Relaxed structures from a DFT study of P on C's site at the coherent twin boundary on (111) in SiC (F-43m)

They can include metastable forms and reference structures, such as a clean host or a free molecule. Learned potentials proposed many of the starting structures, and made any amorphous part.

A guest at one site (C167PSi168, charge +1), relaxed in r2SCAN:
336
Lattice="9.2414 -5.3355 0 0 10.671 0 0 0 35.2273" pbc="T T T"
C 4.617 -2.664 1.865
C 7.7 -2.667 1.865
C 0.001 0.001 1.865
C 3.082 0.002 1.865
C 6.162 0.001 1.871
C 1.543 2.669 1.865
C 4.626 2.671 1.865
C 7.702 2.667 1.865
C 0.001 5.331 1.865
C 3.081 5.336 1.871
C 6.16 5.338 1.865
C 1.54 8.002 1.865
Si 6.155 -3.553 2.479
Si 1.543 -0.889 2.48
Si 4.62 -0.887 2.489
Si 7.702 -0.89 2.489
Si 0.001 1.781 2.48
Si 3.087 1.783 2.479
Si 6.163 1.78 2.489
Si 1.541 4.445 2.489
Si 4.623 4.448 2.489
Si 7.7 4.446 2.48
Si 0.001 7.108 2.479
Si 3.08 7.115 2.489
C 6.149 -3.549 4.368
C 1.542 -0.89 4.374
C 4.619 -0.887 4.386
C 7.701 -0.893 4.386
C 0.001 1.78 4.374
C 3.094 1.786 4.368
C 6.165 1.78 4.386
C 1.542 4.443 4.386
C 4.624 4.449 4.386
C 7.701 4.446 4.374
C 0.001 7.099 4.368
C 3.078 7.115 4.386
Si 7.684 -4.435 4.966
Si 3.08 -1.777 5.006
Si 6.158 -1.776 5.004
Si 1.56 0.9 4.966
Si 4.626 0.892 5.004
Si 7.703 0.885 5.004
Si 0.001 3.555 5.006
Si 3.086 3.559 5.004
Si 6.163 3.558 5.006
Si 1.541 6.22 5.004
Si 4.618 6.228 5.004
Si 0.001 8.871 4.965
C 7.676 -4.432 6.854
C 3.077 -1.776 6.908
C 6.157 -1.778 6.9
C 1.567 0.904 6.854
C 4.625 0.893 6.9
C 7.704 0.884 6.9
C 0.001 3.552 6.908
C 3.087 3.558 6.9
C 6.166 3.559 6.908
C 1.539 6.219 6.9
C 4.618 6.229 6.9
C 0.001 8.862 6.854
Si 0.001 0 7.274
Si 4.619 -2.666 7.535
Si 7.694 -2.662 7.526
Si 3.091 0.004 7.526
Si 6.162 0 7.53
Si 1.549 2.673 7.526
Si 4.625 2.669 7.535
Si 7.701 2.657 7.526
Si 0.001 5.332 7.535
Si 3.082 5.335 7.53
Si 6.153 5.339 7.526
Si 1.542 7.993 7.526
C 4.614 -2.664 9.435
C 7.673 -2.629 9.434
P 0.001 -0.001 9.433
C 3.13 0.004 9.433
C 6.162 -0.001 9.43
C 7.682 2.622 9.433
C 1.57 2.706 9.433
C 4.63 2.672 9.435
C 0.001 5.326 9.435
C 3.081 5.335 9.43
C 6.113 5.34 9.433
C 1.561 7.958 9.434
Si 3.082 -1.78 10.072
Si 6.135 -1.754 10.069
Si 4.657 0.899 10.069
Si 7.693 0.853 10.069
Si 0.001 3.557 10.072
Si 3.108 3.582 10.069
Si 6.161 3.556 10.072
Si 1.55 6.188 10.069
Si 4.586 6.234 10.069
Si 7.494 -4.327 10.156
Si 1.749 1.009 10.156
Si 0.001 8.652 10.156
C 7.675 -4.432 12
C 3.079 -1.778 11.954
C 6.154 -1.776 11.957
C 1.567 0.904 12
C 4.628 0.893 11.957
C 7.703 0.88 11.957
C 0 3.554 11.954
C 3.089 3.559 11.957
C 6.163 3.557 11.954
C 1.54 6.216 11.957
C 4.615 6.229 11.957
C 0 8.861 12
Si 6.135 -3.543 12.625
Si 1.55 -0.896 12.602
Si 4.619 -0.885 12.595
Si 7.698 -0.895 12.595
Si 0 1.789 12.602
Si 3.107 1.793 12.625
Si 6.167 1.777 12.595
Si 1.544 4.441 12.595
Si 7.692 4.44 12.602
Si 4.624 4.451 12.595
Si 0 7.083 12.625
Si 3.075 7.113 12.595
C 6.151 -3.552 14.492
C 1.54 -0.89 14.478
C 4.618 -0.888 14.475
C 7.701 -0.893 14.475
C 0 1.778 14.478
C 3.09 1.783 14.492
C 6.164 1.779 14.475
C 1.541 4.443 14.475
C 4.623 4.448 14.475
C 7.701 4.445 14.478
C 0 7.102 14.492
C 3.078 7.114 14.475
Si 4.613 -2.664 15.117
Si 7.699 -2.668 15.115
Si 0 -0.001 15.111
Si 3.082 0.001 15.115
Si 6.161 -0.001 15.109
Si 1.542 2.668 15.115
Si 4.628 2.671 15.117
Si 7.701 2.665 15.115
Si 0 5.326 15.118
Si 3.08 5.335 15.109
Si 6.159 5.336 15.115
Si 1.54 8.001 15.115
C 4.617 -2.666 16.994
C 7.701 -2.668 16.992
C -0.001 0 16.989
C 3.08 0 16.992
C 6.16 0 16.988
C 1.54 2.667 16.992
C 4.623 2.669 16.994
C 7.701 2.668 16.992
C -0.001 5.331 16.994
C 3.08 5.335 16.988
C 6.16 5.335 16.992
C 1.54 8.003 16.992
Si 7.701 -4.446 17.624
Si 3.078 -1.778 17.626
Si 6.159 -1.778 17.623
Si 1.539 0.889 17.624
Si 4.621 0.89 17.623
Si 7.701 0.888 17.623
Si -0.001 3.555 17.626
Si 3.081 3.557 17.623
Si 6.162 3.558 17.626
Si 1.54 6.224 17.623
Si 4.619 6.225 17.623
Si -0.001 8.893 17.624
C 7.7 -4.446 19.503
C 3.079 -1.778 19.505
C 6.16 -1.778 19.502
C 9.24 -1.779 19.505
C 1.539 0.89 19.503
C 4.62 0.89 19.502
C 7.7 0.889 19.502
C 3.08 3.558 19.502
C 6.161 3.558 19.505
C 9.24 3.558 19.503
C 1.539 6.225 19.502
C 4.619 6.225 19.502
Si 6.16 -3.557 20.133
Si 9.24 -3.557 20.134
Si 1.539 -0.889 20.134
Si 4.62 -0.889 20.134
Si 7.7 -0.889 20.134
Si 3.08 1.779 20.133
Si 6.16 1.779 20.134
Si 9.24 1.779 20.133
Si 1.539 4.447 20.134
Si 4.62 4.447 20.134
Si 7.7 4.447 20.134
Si 3.079 7.114 20.134
C 6.16 -3.556 22.014
C 9.24 -3.556 22.015
C 1.539 -0.888 22.015
C 4.619 -0.888 22.015
C 7.7 -0.888 22.015
C 3.079 1.779 22.014
C 6.16 1.779 22.015
C 9.24 1.779 22.014
C 1.539 4.447 22.015
C 4.619 4.447 22.015
C 7.7 4.447 22.015
C 3.079 7.115 22.015
Si 9.24 -5.335 22.644
Si 4.619 -2.667 22.643
Si 7.7 -2.667 22.643
Si 3.079 0.001 22.643
Si 6.16 0.001 22.644
Si 9.24 0.001 22.643
Si 1.539 2.669 22.643
Si 4.619 2.669 22.643
Si 7.7 2.669 22.643
Si 3.079 5.337 22.644
Si 6.16 5.337 22.643
Si 1.539 8.004 22.643
C 9.24 -5.334 24.526
C 4.619 -2.666 24.526
C 7.7 -2.666 24.526
C 3.079 0.001 24.526
C 6.16 0.001 24.526
C 9.24 0.001 24.526
C 1.539 2.669 24.526
C 4.619 2.669 24.526
C 7.7 2.669 24.526
C 3.079 5.337 24.526
C 6.16 5.337 24.526
C 1.539 8.005 24.526
Si 7.7 -4.445 25.158
Si 3.079 -1.777 25.158
Si 6.16 -1.777 25.158
Si 9.24 -1.777 25.158
Si 1.539 0.891 25.158
Si 4.619 0.891 25.158
Si 7.7 0.891 25.158
Si 3.079 3.558 25.158
Si 6.16 3.558 25.158
Si 9.24 3.558 25.158
Si 1.539 6.226 25.158
Si 4.619 6.226 25.158
C 7.7 -4.445 27.047
C 3.079 -1.777 27.047
C 6.16 -1.777 27.047
C 9.24 -1.777 27.047
C 1.539 0.891 27.047
C 4.62 0.891 27.047
C 7.7 0.891 27.047
C 3.079 3.559 27.047
C 6.16 3.559 27.047
C 9.24 3.559 27.047
C 1.539 6.226 27.047
C 4.62 6.227 27.047
Si 9.24 -5.334 27.671
Si 4.62 -2.666 27.671
Si 7.7 -2.666 27.671
Si 3.079 0.002 27.671
Si 6.16 0.002 27.671
Si 9.24 0.002 27.671
Si 1.539 2.669 27.671
Si 4.62 2.67 27.671
Si 7.7 2.669 27.671
Si 3.079 5.337 27.671
Si 6.16 5.337 27.671
Si 1.539 8.005 27.671
C 4.62 -2.666 29.557
C 7.7 -2.666 29.557
C -0.001 0.002 29.557
C 3.08 0.002 29.557
C 6.16 0.002 29.557
C 1.54 2.669 29.557
C 4.62 2.67 29.557
C 7.701 2.669 29.557
C -0.001 5.337 29.557
C 3.08 5.337 29.557
C 6.16 5.337 29.557
C 1.539 8.005 29.557
Si 6.16 -3.555 30.181
Si 1.539 -0.887 30.181
Si 4.62 -0.887 30.181
Si 7.7 -0.888 30.181
Si -0.001 1.78 30.181
Si 3.08 1.78 30.181
Si 6.16 1.78 30.181
Si 1.54 4.448 30.181
Si 4.62 4.448 30.181
Si 7.701 4.448 30.181
Si -0.001 7.116 30.181
Si 3.08 7.116 30.181
C 6.16 -3.555 32.07
C 1.54 -0.888 32.069
C 4.62 -0.887 32.069
C 7.701 -0.888 32.069
C 0 1.78 32.069
C 3.081 1.78 32.07
C 6.161 1.78 32.069
C 1.54 4.448 32.069
C 4.621 4.448 32.069
C 7.701 4.448 32.069
C 0 7.115 32.07
C 3.08 7.116 32.069
Si 7.701 -4.445 32.691
Si 3.08 -1.777 32.69
Si 6.16 -1.777 32.692
Si 1.54 0.891 32.691
Si 4.621 0.891 32.692
Si 7.701 0.89 32.692
Si 0 3.558 32.69
Si 3.081 3.559 32.692
Si 6.161 3.559 32.69
Si 1.54 6.226 32.692
Si 4.62 6.226 32.692
Si 0 8.894 32.691
C 7.701 -4.445 34.581
C 3.08 -1.777 34.58
C 6.16 -1.777 34.582
C 1.541 0.891 34.581
C 4.622 0.891 34.582
C 7.701 0.889 34.582
C 0 3.557 34.58
C 3.082 3.559 34.582
C 6.162 3.559 34.58
C 1.54 6.225 34.582
C 4.62 6.227 34.582
C 0 8.893 34.581
Si 4.619 -2.665 35.201
Si 7.701 -2.666 35.201
Si 0 0.001 35.2
Si 3.081 0.002 35.201
Si 6.161 0.001 35.204
Si 1.541 2.669 35.201
Si 4.623 2.67 35.201
Si 7.701 2.668 35.201
Si 0 5.334 35.201
Si 3.081 5.337 35.204
Si 6.161 5.337 35.201
Si 1.541 8.004 35.201

A guest at one site (C167PSi168, charge +1), relaxed in r2SCAN:
336
Lattice="9.2414 -5.3355 0 0 10.671 0 0 0 35.2273" pbc="T T T"
C 4.618 -2.667 1.869
C 7.688 -2.66 1.852
C 3.082 0 1.86
C 6.159 0.003 1.869
C 9.24 -0.002 1.869
C 1.54 2.67 1.86
C 4.633 2.676 1.852
C 7.703 2.669 1.869
C 3.081 5.334 1.869
C 6.162 5.338 1.869
C 9.239 5.335 1.86
C 1.54 7.989 1.852
Si 6.157 -3.554 2.488
Si 9.221 -3.545 2.451
Si 4.621 -0.889 2.488
Si 7.698 -0.887 2.488
Si 3.1 1.791 2.451
Si 6.164 1.781 2.488
Si 1.54 4.448 2.488
Si 4.623 4.449 2.488
Si 7.7 4.447 2.488
Si -0.001 7.111 2.488
Si 3.08 7.111 2.488
Si 1.54 9.76 2.451
C 9.213 -3.54 4.342
C 3.107 1.795 4.342
C 1.539 9.751 4.342
C 6.158 -3.555 4.386
C 4.622 -0.89 4.388
C 7.698 -0.888 4.386
C 6.161 1.781 4.386
C 1.539 4.45 4.388
C 4.622 4.448 4.386
C 7.698 4.446 4.388
C 0 7.113 4.386
C 3.079 7.113 4.386
Si 1.539 0.89 4.748
Si 3.089 -1.784 5.006
Si 6.163 -1.78 5.016
Si 9.24 -1.766 5.006
Si 4.63 0.885 5.006
Si 7.7 0.89 5.009
Si 3.08 3.57 5.006
Si 6.156 3.556 5.016
Si 9.23 3.551 5.006
Si 1.539 6.229 5.016
Si 4.62 6.226 5.009
Si 7.69 6.22 5.006
C 6.166 -1.782 6.911
C 9.216 -1.735 6.908
P 1.539 0.89 6.894
C 4.668 0.889 6.908
C 7.7 0.89 6.901
C 9.215 3.515 6.908
C 3.103 3.601 6.908
C 6.153 3.554 6.911
C 1.539 6.233 6.911
C 4.619 6.225 6.901
C 7.65 6.225 6.908
C 3.104 8.851 6.908
Si 6.195 -0.006 7.549
Si 9.228 0.034 7.549
Si 7.676 2.641 7.549
Si 6.124 5.33 7.549
Si 3.091 5.37 7.549
Si 4.642 7.976 7.549
Si 7.697 -2.666 7.56
Si 3.285 -0.118 7.631
Si 4.622 2.67 7.56
Si 1.539 2.906 7.631
Si 9.034 5.217 7.631
Si 1.539 8.001 7.56
C 7.703 -2.669 9.449
C 6.166 -0.001 9.442
C 9.238 0.007 9.442
C 4.615 2.666 9.449
C 7.695 2.664 9.442
C 3.08 5.342 9.442
C 6.153 5.334 9.442
C 1.539 8.008 9.449
C 4.624 7.999 9.442
C 3.106 -0.015 9.48
C 1.539 2.7 9.48
C 9.212 5.32 9.481
Si 6.161 -1.779 10.08
Si 9.227 -1.764 10.099
Si 1.539 0.89 10.069
Si 4.638 0.893 10.099
Si 7.7 0.89 10.083
Si 9.233 3.54 10.099
Si 3.091 3.572 10.099
Si 6.158 3.557 10.08
Si 1.539 6.227 10.08
Si 4.619 6.225 10.083
Si 7.681 6.229 10.099
Si 3.085 8.875 10.099
C 1.539 0.89 11.949
C 6.159 -1.778 11.96
C 9.236 -1.774 11.97
C 4.625 0.891 11.97
C 7.7 0.89 11.962
C 3.083 3.561 11.969
C 6.16 3.558 11.96
C 9.239 3.552 11.97
C 1.539 6.224 11.96
C 4.619 6.225 11.962
C 7.694 6.227 11.97
C 3.08 8.887 11.97
Si 6.156 -3.554 12.601
Si 9.239 -3.556 12.595
Si 4.621 -0.89 12.599
Si 7.696 -0.887 12.601
Si 3.081 1.78 12.595
Si 6.163 1.781 12.601
Si 9.24 1.775 12.601
Si 1.539 4.448 12.599
Si 4.623 4.449 12.601
Si 7.698 4.446 12.599
Si 3.079 7.11 12.601
Si 1.539 9.78 12.595
C 6.159 -3.556 14.477
C 1.539 -0.888 14.473
C 4.62 -0.889 14.477
C 7.699 -0.888 14.477
C 0 1.778 14.473
C 3.079 1.778 14.473
C 6.162 1.78 14.477
C 1.539 4.447 14.477
C 4.621 4.447 14.477
C 7.7 4.446 14.477
C -0.001 7.113 14.477
C 3.08 7.113 14.477
Si 4.619 -2.667 15.11
Si 7.7 -2.667 15.108
Si -0.001 0 15.107
Si 3.08 0 15.107
Si 6.16 0.001 15.11
Si 9.24 0 15.11
Si 1.54 2.668 15.107
Si 4.62 2.668 15.108
Si 7.701 2.668 15.11
Si 3.08 5.335 15.11
Si 6.161 5.336 15.11
Si 1.54 8.003 15.108
C 4.62 -2.667 16.989
C 7.701 -2.668 16.987
C 0 0 16.987
C 3.08 0 16.987
C 6.161 0.001 16.988
C 1.54 2.668 16.987
C 4.62 2.668 16.987
C 7.701 2.668 16.989
C 0 5.336 16.989
C 3.08 5.336 16.988
C 6.161 5.336 16.989
C 1.54 8.004 16.987
Si 7.701 -4.446 17.618
Si 3.08 -1.778 17.618
Si 6.161 -1.778 17.618
Si 1.54 0.89 17.618
Si 4.62 0.89 17.618
Si 7.701 0.89 17.619
Si 0 3.557 17.618
Si 3.08 3.557 17.618
Si 6.161 3.557 17.618
Si 1.54 6.225 17.618
Si 4.621 6.225 17.619
Si 0 8.893 17.618
C 7.702 -4.446 19.499
C 3.081 -1.778 19.499
C 6.162 -1.778 19.499
C 1.541 0.89 19.499
C 4.621 0.89 19.499
C 7.702 0.89 19.5
C 0.001 3.557 19.499
C 3.081 3.557 19.499
C 6.161 3.557 19.499
C 1.541 6.225 19.499
C 4.621 6.225 19.5
C 0.001 8.893 19.499
Si 6.162 -3.557 20.128
Si 1.541 -0.889 20.128
Si 4.621 -0.889 20.128
Si 7.702 -0.889 20.128
Si 0.001 1.779 20.128
Si 3.081 1.779 20.128
Si 6.161 1.779 20.128
Si 1.541 4.447 20.128
Si 4.621 4.447 20.128
Si 7.702 4.447 20.128
Si 0.001 7.114 20.128
Si 3.081 7.114 20.128
C 6.162 -3.557 22.011
C 1.541 -0.889 22.011
C 4.622 -0.889 22.011
C 7.702 -0.889 22.011
C 0.001 1.779 22.011
C 3.082 1.779 22.011
C 6.162 1.779 22.011
C 1.541 4.447 22.011
C 4.622 4.447 22.011
C 7.702 4.447 22.011
C 0.001 7.114 22.011
C 3.082 7.114 22.011
Si 4.622 -2.667 22.638
Si 7.702 -2.667 22.638
Si 0.001 0 22.638
Si 3.082 0 22.638
Si 6.162 0 22.638
Si 1.541 2.668 22.638
Si 4.622 2.668 22.638
Si 7.702 2.668 22.638
Si 0.001 5.336 22.638
Si 3.082 5.336 22.638
Si 6.162 5.336 22.638
Si 1.541 8.004 22.638
C 4.622 -2.667 24.522
C 7.703 -2.667 24.522
C 0.001 0 24.522
C 3.082 0 24.522
C 6.162 0 24.522
C 1.542 2.668 24.522
C 4.622 2.668 24.522
C 7.703 2.668 24.522
C 0.001 5.336 24.522
C 3.082 5.336 24.522
C 6.162 5.336 24.522
C 1.542 8.004 24.522
Si 7.703 -4.446 25.152
Si 3.082 -1.778 25.152
Si 6.162 -1.778 25.152
Si 1.542 0.89 25.152
Si 4.622 0.89 25.152
Si 7.703 0.89 25.152
Si 0.001 3.558 25.152
Si 3.082 3.558 25.152
Si 6.162 3.558 25.152
Si 1.542 6.225 25.152
Si 4.622 6.225 25.152
Si 0.001 8.893 25.152
C 7.703 -4.446 27.044
C 3.082 -1.778 27.044
C 6.162 -1.778 27.044
C 1.542 0.89 27.043
C 4.622 0.89 27.044
C 7.703 0.89 27.043
C 0.001 3.558 27.044
C 3.082 3.558 27.044
C 6.162 3.558 27.044
C 1.542 6.225 27.044
C 4.622 6.225 27.043
C 0.002 8.893 27.044
Si 4.622 -2.667 27.665
Si 7.703 -2.667 27.665
Si 0.002 0.001 27.665
Si 3.082 0.001 27.665
Si 6.162 0.001 27.665
Si 1.542 2.668 27.665
Si 4.622 2.668 27.665
Si 7.703 2.668 27.665
Si 0.001 5.336 27.665
Si 3.082 5.336 27.665
Si 6.162 5.336 27.665
Si 1.542 8.004 27.665
C 4.622 -2.667 29.553
C 7.702 -2.667 29.553
C 0.001 0.001 29.553
C 3.081 0.001 29.553
C 6.162 0.001 29.553
C 1.541 2.668 29.553
C 4.622 2.669 29.553
C 7.703 2.668 29.553
C 0.001 5.336 29.553
C 3.082 5.336 29.553
C 6.162 5.336 29.553
C 1.541 8.004 29.553
Si 6.162 -3.556 30.175
Si 1.541 -0.889 30.175
Si 4.621 -0.888 30.174
Si 7.702 -0.888 30.175
Si 0.001 1.779 30.175
Si 3.082 1.779 30.175
Si 6.162 1.779 30.175
Si 1.541 4.446 30.174
Si 4.622 4.447 30.175
Si 7.703 4.447 30.174
Si 0.001 7.114 30.175
Si 3.082 7.114 30.175
C 6.161 -3.556 32.066
C 1.541 -0.889 32.065
C 4.621 -0.888 32.064
C 7.701 -0.888 32.066
C 0.001 1.779 32.065
C 3.081 1.779 32.065
C 6.162 1.78 32.066
C 1.541 4.446 32.064
C 4.622 4.447 32.066
C 7.703 4.448 32.064
C 0.001 7.114 32.066
C 3.081 7.114 32.066
Si 7.701 -4.445 32.685
Si 3.081 -1.778 32.685
Si 6.16 -1.777 32.685
Si 1.541 0.89 32.685
Si 4.622 0.89 32.685
Si 7.702 0.89 32.688
Si 0 3.558 32.685
Si 3.082 3.558 32.685
Si 6.164 3.559 32.685
Si 1.541 6.223 32.685
Si 4.621 6.226 32.688
Si 0.001 8.893 32.685
C 7.7 -4.444 34.577
C 3.08 -1.779 34.577
C 6.157 -1.775 34.576
C 9.24 -1.777 34.577
C 1.54 0.89 34.577
C 4.622 0.891 34.577
C 7.701 0.89 34.581
C 3.082 3.558 34.577
C 6.166 3.56 34.576
C 1.54 6.221 34.576
C 4.621 6.226 34.581
C 0.001 8.892 34.577
Si 9.24 -5.336 35.192
Si 4.62 -2.667 35.2
Si 7.695 -2.663 35.19
Si 3.082 0 35.192
Si 6.16 0.002 35.2
Si 1.54 2.67 35.192
Si 4.627 2.672 35.19
Si 7.703 2.669 35.2
Si 0 5.335 35.2
Si 3.081 5.335 35.2
Si 6.162 5.337 35.2
Si 1.54 7.997 35.19
